Relaxed point defects in AgAsS (Pnma)

Each is one defect in a periodic cell, named by the atoms that it adds and removes. Nearby atoms may have rearranged, and its site needn't be the most stable one. Unless it was free, the lattice is the bulk crystal's, which may come from another functional.

As in place of one Ag atom (Ag15As17S16, charge +2), loosely relaxed in r2SCAN+rVV10:
48
Lattice="0 7.6383 -6.0266 0 -7.6383 -6.0266 -11.9742 0 0" pbc="T T T"
S -1.875 0.964 -10.65
S -8.254 0.954 -10.611
As -11.848 -2.796 -9.796
As -11.912 0.947 -9.551
Ag -4.172 0.938 -9.543
Ag -4.031 -2.934 -9.436
Ag -8.045 -0.806 -8.644
Ag -8.032 2.727 -8.627
As -0.078 -4.812 -8.219
As -0.182 -1.036 -8.007
As -0.189 2.919 -8.008
S -4.127 -0.965 -7.83
S -4.126 2.841 -7.822
S -3.984 -4.827 -7.738
S -9.892 -4.82 -7.366
S -10.08 -1.025 -7.189
S -10.088 2.911 -7.188
As -6.023 -4.743 -6.894
As -6.131 -0.929 -6.89
As -6.129 2.817 -6.878
Ag -1.86 -4.817 -6.383
Ag -1.853 6.742 -6.364
Ag -2.126 -0.994 -6.34
Ag -2.129 2.899 -6.335
As -10.194 -6.714 -6.019
Ag -10.003 -2.944 -5.562
Ag -9.963 0.94 -5.609
Ag -9.999 4.81 -5.547
As -6.049 -6.695 -5.292
As -5.858 -2.848 -5.22
As -5.852 0.942 -5.226
As -5.853 4.737 -5.21
S -1.885 -2.908 -4.692
S -1.893 0.946 -4.72
S -1.878 4.806 -4.691
S -7.855 -2.991 -4.256
S -7.859 0.942 -4.273
S -7.851 4.882 -4.25
As -11.825 0.941 -3.867
As -11.852 -2.958 -3.776
Ag -4.045 -2.84 -3.412
Ag -4.044 0.92 -3.428
Ag -7.739 -1.015 -2.712
Ag -7.745 2.908 -2.711
As -0.078 -0.95 -2.187
S -3.978 -0.947 -1.699
S -9.882 -0.951 -1.337
As -6.02 -1.02 -0.863

As in place of one Ag atom (Ag15As17S16, charge -2), relaxed in r2SCAN+rVV10:
48
Lattice="0 7.6383 -6.0266 0 -7.6383 -6.0266 -11.9742 0 0" pbc="T T T"
As -5.821 0.97 -11.086
S -1.485 1.035 -10.941
As -11.303 1.045 -10.172
S -7.693 0.812 -9.921
Ag -3.661 0.935 -9.587
Ag -4.062 -2.976 -9.46
Ag -8.056 2.984 -8.74
Ag -8.093 -1.222 -8.438
As -11.96 2.721 -8.35
As -0.175 -1.087 -8.235
S -10.186 -4.599 -7.863
S -4.07 -0.969 -7.855
S -4.114 2.792 -7.799
S -4.17 -4.783 -7.658
S -10.042 2.854 -7.222
S -10.187 -1.231 -7.129
As -6.073 -0.999 -6.882
As -6.148 2.859 -6.897
As -6.241 -4.793 -6.743
Ag -1.869 2.708 -6.59
Ag -1.954 -4.612 -6.48
Ag -1.981 -1.421 -6.536
Ag -2.071 6.712 -6.371
As -9.534 -5.49 -5.779
Ag -10.216 0.829 -5.691
Ag -10.125 4.849 -5.625
Ag -9.747 -2.96 -5.234
As -5.934 0.949 -5.243
As -5.913 4.762 -5.195
As -5.747 -2.802 -5.136
S -2.072 0.752 -4.945
S -2.017 4.676 -4.903
S -1.938 -2.958 -4.565
S -8.007 0.926 -4.444
S -7.95 4.711 -4.314
S -7.588 -2.536 -3.967
As -0.087 0.789 -3.936
As -0.02 4.72 -3.882
As -11.84 -2.862 -3.76
Ag -4.075 1.087 -3.467
Ag -4.039 -2.79 -3.206
Ag -7.786 2.704 -2.711
Ag -8.128 -0.526 -2.355
As -0.321 2.768 -2.411
As -0.25 -1.025 -2.151
S -4.178 -0.813 -1.694
S -10.282 -0.794 -1.14
As -6.174 -0.867 -0.719

As in place of one Ag atom (Ag15As17S16, charge -4), loosely relaxed in r2SCAN+rVV10:
48
Lattice="0 7.6383 -6.0266 0 -7.6383 -6.0266 -11.9742 0 0" pbc="T T T"
As -9.001 0.024 -11.271
As -5.319 0.855 -11.316
S -1.752 0.947 -10.724
As -10.803 0.912 -10.237
As -11.855 -2.755 -9.838
Ag -4.069 -2.699 -9.497
S -6.508 1.241 -9.514
Ag -3.527 1.311 -9.131
Ag -8.058 -0.73 -8.89
Ag -8.244 3.08 -8.595
As -11.876 -0.692 -8.392
As -0.31 -4.687 -8.297
As -0.193 2.8 -8.264
S -4.159 -4.768 -7.982
S -4.077 -0.91 -7.704
S -4.115 3.034 -7.423
S -10.38 -5.025 -7.235
S -9.988 -1.037 -7.214
S -10.206 3.007 -7.113
As -6.074 -4.912 -6.851
As -6.136 -1.013 -6.881
As -6.24 2.93 -6.755
As -6.594 6.723 -6.656
Ag -1.741 -0.928 -6.616
Ag -2.144 -5.041 -6.458
Ag -1.785 3.217 -6.41
Ag -10.392 -3.037 -5.677
Ag -10.144 0.944 -5.612
Ag -9.959 5.098 -5.598
As -5.899 -2.974 -5.244
As -6.006 0.917 -5.175
As -6.043 4.778 -5.074
S -2.079 -2.882 -4.91
S -2.084 1.028 -4.927
S -1.91 5.016 -4.71
S -8.036 -3.077 -4.59
S -8.011 0.788 -4.223
S -7.93 4.517 -3.957
As -0.107 1.038 -3.922
As -0.119 -2.896 -3.827
Ag -4.084 -2.924 -3.375
Ag -4.084 0.698 -3.421
Ag -7.931 -1.349 -2.778
As -0.375 -0.92 -2.356
Ag -8.149 2.526 -2.325
S -10.259 -1.069 -1.732
S -4.414 -1.061 -1.697
Ag -2.221 -0.62 -0.531

As in place of one Ag atom (Ag15As17S16, charge +1, atomic moments summing to 0.6 μB), loosely relaxed in r2SCAN+rVV10:
48
Lattice="0 7.6383 -6.0266 0 -7.6383 -6.0266 -11.9742 0 0" pbc="T T T"
As -5.886 0.939 -11.197
S -1.864 0.956 -10.591
S -7.988 0.946 -10.485
As -11.872 -2.776 -9.86
As -11.85 0.935 -9.589
Ag -4.029 -2.929 -9.448
Ag -4.074 0.926 -9.393
Ag -8.006 -0.744 -8.613
Ag -7.988 2.638 -8.613
As -0.158 -1.029 -8.038
As -0.154 2.904 -8.046
S -4.133 -1.009 -7.77
S -4.131 2.873 -7.771
S -3.998 -4.811 -7.743
S -9.974 -4.818 -7.457
S -10.067 -1.055 -7.193
S -10.063 2.953 -7.202
As -6.013 -4.791 -6.822
As -6.144 -0.959 -6.844
As -6.14 2.838 -6.837
Ag -1.863 -4.917 -6.406
Ag -2.077 -1.008 -6.357
Ag -2.072 2.929 -6.364
Ag -1.866 6.836 -6.402
As -10.436 -6.686 -6.175
Ag -9.984 -3.009 -5.582
Ag -9.965 0.952 -5.646
Ag -9.983 4.884 -5.573
As -5.887 -2.864 -5.176
As -5.872 0.939 -5.199
As -5.878 4.75 -5.175
S -1.936 0.956 -4.765
S -1.916 -2.958 -4.747
S -1.91 4.862 -4.746
S -7.883 0.943 -4.257
S -7.883 -2.972 -4.212
S -7.874 4.859 -4.214
As -11.862 0.941 -3.923
As -11.875 -2.981 -3.84
Ag -4.042 -2.854 -3.422
Ag -4.055 0.922 -3.413
Ag -7.721 2.894 -2.651
Ag -7.736 -0.998 -2.648
As -0.133 -0.973 -2.271
As -0.132 2.85 -2.274
S -3.999 -0.967 -1.712
S -9.979 -0.922 -1.411
As -6.016 -0.972 -0.798

As in place of one Ag atom (Ag15As17S16, charge -1, atomic moments summing to 0.6 μB), loosely relaxed in r2SCAN+rVV10:
48
Lattice="0 7.6383 -6.0266 0 -7.6383 -6.0266 -11.9742 0 0" pbc="T T T"
As -5.837 0.938 -11.176
S -1.768 0.942 -10.808
S -7.743 0.728 -9.999
As -11.726 0.847 -9.864
Ag -4.128 -3.317 -9.383
Ag -3.893 0.834 -9.442
Ag -7.987 2.84 -8.638
Ag -8.056 -1.324 -8.488
As -0.048 -4.819 -8.247
As -0.186 -0.995 -8.166
As -0.108 2.79 -8.246
S -4.153 -1.119 -7.861
S -9.843 -4.447 -7.842
S -4.067 2.812 -7.835
S -4.161 -4.822 -7.429
S -10.091 2.962 -7.256
S -10.158 -0.967 -7.176
As -6.077 2.813 -6.896
As -6.122 -1.086 -6.844
As -6.759 -4.917 -6.609
Ag -1.877 -4.79 -6.516
Ag -1.951 2.888 -6.468
Ag -2.025 6.678 -6.478
Ag -2.095 -0.968 -6.444
As -9.111 -5.579 -5.749
Ag -10.169 4.977 -5.667
Ag -9.927 -2.982 -5.603
Ag -10.061 1.038 -5.618
As -5.812 4.751 -5.271
As -5.833 0.876 -5.25
As -6.03 -2.986 -5.142
S -1.903 -2.909 -4.774
S -1.99 0.961 -4.777
S -2.021 4.783 -4.754
S -7.899 4.8 -4.501
S -7.874 0.879 -4.375
S -7.942 -2.687 -4.032
As -11.864 -2.924 -3.858
As -11.929 0.905 -3.887
As -11.965 4.747 -3.845
Ag -4.069 -2.9 -3.485
Ag -4.102 1.278 -3.346
Ag -7.466 2.89 -2.97
Ag -8.056 -0.734 -2.377
As -0.143 -0.978 -2.202
S -4.085 -0.929 -1.882
S -10.212 -0.636 -1.136
As -6.037 -0.944 -0.842

As in place of one Ag atom (Ag15As17S16, charge -3, atomic moments summing to 0.6 μB), loosely relaxed in r2SCAN+rVV10:
48
Lattice="0 7.6383 -6.0266 0 -7.6383 -6.0266 -11.9742 0 0" pbc="T T T"
As -9.579 -0.135 -11.672
S -1.323 0.979 -10.974
As -5.436 1.02 -10.931
As -11.16 0.864 -10.124
As -11.891 -2.8 -9.776
S -7.13 1.17 -9.563
Ag -3.258 1.177 -9.395
Ag -8.443 -0.937 -9.257
Ag -4.105 -2.952 -9.205
Ag -8.107 3.369 -8.426
As -0.264 -4.71 -8.266
As 0 -0.812 -8.276
As -0.246 3.03 -8.154
S -4.144 -4.988 -7.798
S -4.189 -0.854 -7.826
S -4.078 2.883 -7.656
S -10.286 -4.913 -7.279
S -10.002 -0.952 -7.241
S -10.192 3.116 -7.118
As -6.247 -0.995 -6.97
As -6.137 2.846 -6.78
As -6.082 -4.991 -6.687
As -6.281 6.592 -6.685
Ag -1.939 -0.84 -6.588
Ag -2.06 6.717 -6.503
Ag -2.081 -4.754 -6.417
Ag -1.964 3.587 -6.425
Ag -10.328 -2.974 -5.698
Ag -10.064 1.052 -5.648
As -5.931 -2.897 -5.31
Ag -9.808 4.84 -5.273
As -5.986 0.801 -5.211
As -5.774 4.662 -5.137
S -2.077 1.19 -4.993
S -2.059 -2.774 -4.841
S -8.033 -3.003 -4.579
S -2.004 5.093 -4.489
S -7.983 0.739 -4.227
As -0.088 1.126 -4
S -7.638 4.403 -3.953
As -0.058 -2.831 -3.828
Ag -4.05 0.686 -3.505
Ag -4.167 -2.954 -3.445
Ag -7.815 -1.334 -2.655
As -0.389 -0.803 -2.436
Ag -8.034 2.42 -2.311
S -4.266 -1.079 -1.697
S -10.244 -1.015 -1.722

S in place of one Ag atom (Ag15As16S17, charge +1), loosely relaxed in r2SCAN+rVV10:
48
Lattice="0 7.6383 -6.0266 0 -7.6383 -6.0266 -11.9742 0 0" pbc="T T T"
As -5.911 0.905 -11.117
S -1.782 0.866 -10.658
S -7.886 0.901 -10.135
As -11.701 0.845 -9.788
Ag -4.047 -2.943 -9.401
Ag -3.992 0.925 -9.421
Ag -7.953 2.849 -8.564
Ag -8.053 -0.966 -8.496
As -0.083 2.805 -8.202
As -0.174 -1.024 -8.125
S -10.031 -4.68 -7.897
S -4.114 -0.999 -7.763
S -4.113 2.86 -7.785
S -4.073 -4.815 -7.675
S -10.063 2.952 -7.21
S -10.128 -1.025 -7.117
As -6.111 -0.981 -6.827
As -6.107 2.881 -6.821
As -6.081 -4.782 -6.734
Ag -1.97 2.842 -6.48
Ag -1.944 6.757 -6.471
Ag -1.897 -4.976 -6.382
Ag -2.024 -1.044 -6.381
S -9.661 -5.698 -6.17
Ag -9.87 -3.15 -5.83
Ag -10.045 1.031 -5.603
Ag -10.065 4.941 -5.625
As -5.909 0.936 -5.192
As -5.88 4.807 -5.181
As -5.897 -2.847 -5.119
S -1.873 -2.989 -4.763
S -2.033 0.928 -4.811
S -2.004 4.793 -4.829
S -7.921 0.929 -4.258
S -7.91 4.851 -4.281
S -7.923 -2.88 -4.209
As -11.822 -2.964 -3.869
As -11.971 0.927 -3.924
As -0.004 4.793 -3.896
Ag -3.984 -2.844 -3.398
Ag -4.1 0.977 -3.404
Ag -7.509 2.905 -2.775
Ag -8.018 -0.973 -2.536
As -0.289 2.842 -2.336
As -0.111 -0.99 -2.217
S -4.099 -0.93 -1.739
S -10.136 -0.769 -1.198
As -6.111 -0.947 -0.812

S in place of one Ag atom (Ag15As16S17, charge -1), loosely relaxed in r2SCAN+rVV10:
48
Lattice="0 7.6383 -6.0266 0 -7.6383 -6.0266 -11.9742 0 0" pbc="T T T"
S -10.788 0.365 -11.077
S -7.848 1.052 -10.651
S -2.137 1.009 -10.599
As -0.18 0.839 -9.594
Ag -4.004 -2.858 -9.549
Ag -4.2 1.002 -9.239
Ag -8.026 -0.571 -8.737
Ag -7.969 2.629 -8.696
As -0.022 -4.835 -8.22
As -0.076 2.966 -8.132
As -0.163 -1.166 -8.018
S -3.971 -4.739 -7.863
S -4.162 -1.001 -7.764
S -4.117 3 -7.743
S -9.995 -4.891 -7.341
S -10.055 -1.031 -7.253
S -10.03 2.873 -7.239
As -5.996 -4.752 -6.949
As -6.194 -0.912 -6.877
As -6.149 2.922 -6.859
Ag -1.869 -4.971 -6.48
Ag -1.967 3.018 -6.418
Ag -1.81 6.935 -6.439
Ag -2.1 -1.054 -6.331
Ag -9.958 -3.057 -5.633
Ag -9.977 0.899 -5.618
Ag -9.965 4.907 -5.613
As -5.76 -6.607 -5.264
As -5.896 -2.843 -5.252
As -5.868 1 -5.238
As -5.88 4.849 -5.23
S -1.899 -3.026 -4.778
S -1.868 0.991 -4.85
S -1.848 4.923 -4.775
S -7.859 1.042 -4.281
S -7.86 -2.913 -4.25
S -7.859 4.935 -4.245
As -11.844 -2.879 -3.886
As -11.829 0.948 -3.894
As -11.827 4.761 -3.814
Ag -4.041 -2.795 -3.508
Ag -3.989 0.959 -3.508
Ag -7.761 -0.917 -2.688
Ag -7.909 3.011 -2.617
As -0.015 -0.957 -2.241
S -3.936 -0.927 -1.793
S -9.938 -1.059 -1.513
As -5.969 -0.88 -0.896

S in place of one Ag atom (Ag15As16S17, charge -3), loosely relaxed in r2SCAN+rVV10:
48
Lattice="0 7.6383 -6.0266 0 -7.6383 -6.0266 -11.9742 0 0" pbc="T T T"
S -8.8 -0.149 -11.241
S -1.845 0.929 -10.617
As -11.699 0.98 -9.913
Ag -4.033 -2.732 -9.623
S -6.332 1.314 -9.523
Ag -7.914 -0.634 -8.889
Ag -3.697 1.224 -8.947
Ag -8.008 3.066 -8.607
As -0.071 2.88 -8.277
As -0.014 -0.92 -8.234
S -4.104 -4.717 -8.028
S -4.086 -1.01 -7.739
S -4.107 3.255 -7.54
S -9.959 -0.976 -7.319
S -10.27 -5.112 -7.202
S -10.064 2.963 -7.239
As -6.006 -4.872 -6.882
As -6.139 -0.978 -6.876
As -6.162 3.056 -6.727
Ag -2.112 -5.135 -6.562
Ag -1.895 -1.03 -6.503
Ag -1.851 3.032 -6.503
Ag -2.16 6.923 -6.529
As -7.067 6.969 -6.417
Ag -10.151 -3.027 -5.801
Ag -10.048 0.958 -5.648
Ag -9.884 5 -5.533
As -5.305 -6.809 -5.42
As -5.872 -2.918 -5.246
As -5.914 0.984 -5.224
As -6.092 4.925 -5.075
S -2.078 -3.055 -4.963
S -2.02 1.023 -4.968
S -1.838 4.93 -4.816
S -7.978 -2.96 -4.486
S -7.932 0.859 -4.299
As -0.05 -2.911 -4.056
As -0.021 0.93 -4.002
S -7.895 4.517 -3.87
As -11.822 4.784 -3.85
Ag -4.046 0.712 -3.48
Ag -4.076 -2.552 -3.435
Ag -8.177 -1.163 -2.718
As -0.409 -1.023 -2.461
Ag -8.06 2.492 -2.33
As -0.195 2.776 -2.248
S -4.324 -0.882 -1.661
S -10.435 -1.015 -1.541

S in place of one Ag atom (Ag15As16S17, charge -2, atomic moments summing to 0.6 μB), relaxed in r2SCAN+rVV10:
48
Lattice="0 7.6383 -6.0266 0 -7.6383 -6.0266 -11.9742 0 0" pbc="T T T"
S -10.907 0.207 -10.996
S -2.254 0.858 -10.762
S -7.977 1.055 -10.776
Ag -4.012 -2.804 -9.505
As -0.34 0.742 -9.521
Ag -4.229 1.058 -9.301
Ag -8.079 -0.448 -8.749
Ag -8.001 2.514 -8.712
As -11.931 3.104 -8.101
S -3.985 -4.735 -7.878
As -0.176 -1.346 -7.909
S -4.158 -0.931 -7.752
S -4.073 2.98 -7.709
S -10.013 -4.957 -7.279
S -10.043 -1.023 -7.218
S -9.924 3.037 -7.142
As -6.017 -4.749 -6.977
As -6.201 -0.881 -6.883
As -6.132 2.915 -6.873
Ag -1.875 -5.024 -6.485
Ag -1.886 3.131 -6.455
Ag -1.771 6.766 -6.526
Ag -2.165 -1.119 -6.222
Ag -9.963 0.976 -5.666
Ag -9.906 -3.057 -5.635
Ag -9.934 5.143 -5.549
As -5.852 -6.592 -5.276
As -5.873 -2.853 -5.275
As -5.867 1.013 -5.235
As -5.856 4.865 -5.232
S -1.852 1.03 -4.911
S -1.856 -3.123 -4.725
S -1.833 4.905 -4.682
S -7.854 1.071 -4.268
S -7.81 -2.972 -4.233
S -7.808 4.993 -4.202
As -11.78 -2.841 -3.878
As -11.817 0.979 -3.933
As -11.797 4.705 -3.75
Ag -4.029 -2.85 -3.512
Ag -3.943 0.962 -3.533
Ag -7.727 -0.939 -2.752
Ag -7.98 3.057 -2.606
As -11.966 -0.926 -2.315
As -0.028 2.76 -2.185
S -3.957 -0.943 -1.83
S -9.914 -0.996 -1.597
As -5.982 -0.881 -0.913

S in place of one As atom (Ag16As15S17, charge -1), relaxed in r2SCAN+rVV10:
48
Lattice="0 7.6383 -6.0266 0 -7.6383 -6.0266 -11.9742 0 0" pbc="T T T"
As -6.017 0.956 -11.228
S -8.11 0.947 -10.45
S -0.543 1.035 -10.006
Ag -3.921 -2.529 -9.539
Ag -4.1 0.747 -9.495
Ag -7.852 -0.786 -8.657
Ag -7.942 2.612 -8.532
As -0.114 -4.744 -8.285
As -0.334 2.764 -8.263
As -11.488 -0.934 -8.212
S -4.219 -4.643 -7.964
S -4.076 2.789 -7.781
S -3.836 -0.898 -7.598
S -10.255 2.593 -7.437
S -10.121 -4.905 -7.263
S -9.633 -1.307 -6.989
As -6.159 -4.731 -6.884
As -5.965 -0.926 -6.888
As -6.066 2.827 -6.803
Ag -2.055 -4.225 -6.721
Ag -1.436 -1.182 -6.635
Ag -1.998 6.849 -6.408
Ag -2.024 3.015 -6.251
Ag -9.942 4.502 -5.786
Ag -9.98 0.793 -5.619
Ag -10.512 -6.665 -5.425
Ag -9.96 -3.235 -5.342
As -5.852 -2.875 -5.193
As -5.823 0.93 -5.16
As -5.844 4.821 -5.227
S -2.279 -6.261 -5.106
S -1.811 0.879 -4.875
S -1.943 -2.727 -4.668
S -1.68 4.973 -4.712
S -7.864 4.821 -4.312
S -7.849 0.983 -4.246
S -7.782 -2.958 -4.097
As -11.907 -2.934 -3.762
As -11.825 0.911 -3.831
As -11.593 4.778 -3.794
Ag -3.866 0.971 -3.455
Ag -4.074 -2.909 -3.357
Ag -8.08 -0.918 -2.583
Ag -8.043 2.949 -2.613
As -0.133 -0.986 -2.156
S -4.12 -0.925 -1.761
S -10.133 -0.973 -1.142
As -6.148 -0.935 -0.854

S in place of one As atom (Ag16As15S17, charge -3), loosely relaxed in r2SCAN+rVV10:
48
Lattice="0 7.6383 -6.0266 0 -7.6383 -6.0266 -11.9742 0 0" pbc="T T T"
As -6.097 0.946 -11.18
S -8.266 0.935 -10.574
S -0.951 0.982 -10.287
As -11.726 -2.633 -9.736
Ag -3.937 -2.52 -9.499
Ag -4.124 1.008 -9.436
Ag -7.907 -0.565 -8.552
Ag -7.901 2.461 -8.582
As -0.143 -4.617 -8.267
As -11.739 -0.652 -8.209
As -11.735 2.553 -8.221
S -4.292 -4.626 -7.985
S -3.884 -0.862 -7.616
S -3.885 2.786 -7.56
S -10.162 -4.8 -7.219
S -9.812 -1.052 -7.02
S -9.795 2.956 -7.026
As -6.211 -4.765 -6.881
As -5.98 -0.902 -6.841
As -5.999 2.806 -6.823
Ag -2.108 -4.409 -6.684
Ag -2.136 6.402 -6.68
Ag -1.549 -1.143 -6.494
Ag -1.518 3.028 -6.481
Ag -10.813 -6.68 -5.531
S -2.647 -6.649 -5.493
Ag -9.922 -2.986 -5.414
Ag -9.974 0.953 -5.447
Ag -9.894 4.872 -5.42
As -5.826 -2.927 -5.212
As -5.822 4.817 -5.201
As -5.784 0.948 -5.126
S -1.832 0.941 -4.817
S -1.791 -2.921 -4.655
S -1.777 4.852 -4.695
S -7.785 0.931 -4.155
S -7.755 -3.035 -4.123
S -7.746 4.928 -4.107
As -11.735 -3.074 -3.685
As -11.866 0.954 -3.749
Ag -3.959 -3.262 -3.468
Ag -3.845 0.95 -3.365
Ag -8.116 -1.05 -2.602
Ag -8.118 2.923 -2.616
As -0.144 -1.084 -2.219
S -4.302 -1.122 -1.969
S -10.156 -0.915 -1.179
As -6.209 -0.986 -0.849

S in place of one As atom (Ag16As15S17, charge -2, atomic moments summing to 0.6 μB), loosely relaxed in r2SCAN+rVV10:
48
Lattice="0 7.6383 -6.0266 0 -7.6383 -6.0266 -11.9742 0 0" pbc="T T T"
As -6.061 0.95 -11.211
S -8.207 0.945 -10.561
S -0.802 0.963 -10.231
As -11.756 -2.64 -9.74
Ag -3.974 -2.582 -9.486
Ag -4.11 1.006 -9.492
Ag -7.904 -0.591 -8.568
Ag -7.901 2.496 -8.576
As -0.099 -4.643 -8.265
As -11.806 -0.666 -8.151
As -11.814 2.556 -8.16
S -4.247 -4.65 -7.929
S -3.934 -0.854 -7.657
S -3.926 2.773 -7.607
S -10.122 -4.799 -7.219
S -9.854 -1.055 -7.065
S -9.857 2.943 -7.07
As -6.201 -4.761 -6.879
As -6.012 -0.902 -6.843
As -6.018 2.804 -6.825
Ag -2.064 -4.428 -6.689
Ag -2.08 6.439 -6.682
Ag -1.664 -1.117 -6.456
Ag -1.633 3.003 -6.425
Ag -10.711 -6.678 -5.537
Ag -9.967 0.944 -5.492
S -2.49 -6.643 -5.424
Ag -9.944 -2.975 -5.426
Ag -9.918 4.868 -5.444
As -5.842 -2.918 -5.208
As -5.835 4.809 -5.2
As -5.782 0.947 -5.129
S -1.857 0.939 -4.803
S -1.82 -2.94 -4.657
S -1.798 4.878 -4.694
S -7.797 0.938 -4.187
S -7.784 -3.019 -4.145
S -7.776 4.911 -4.138
As -11.866 0.951 -3.787
As -11.774 -3.073 -3.69
Ag -4.004 -3.198 -3.454
Ag -3.882 0.949 -3.355
Ag -8.065 -1.034 -2.611
Ag -8.074 2.919 -2.62
As -0.094 -1.068 -2.219
S -4.25 -1.097 -1.912
S -10.109 -0.916 -1.184
As -6.193 -0.989 -0.848
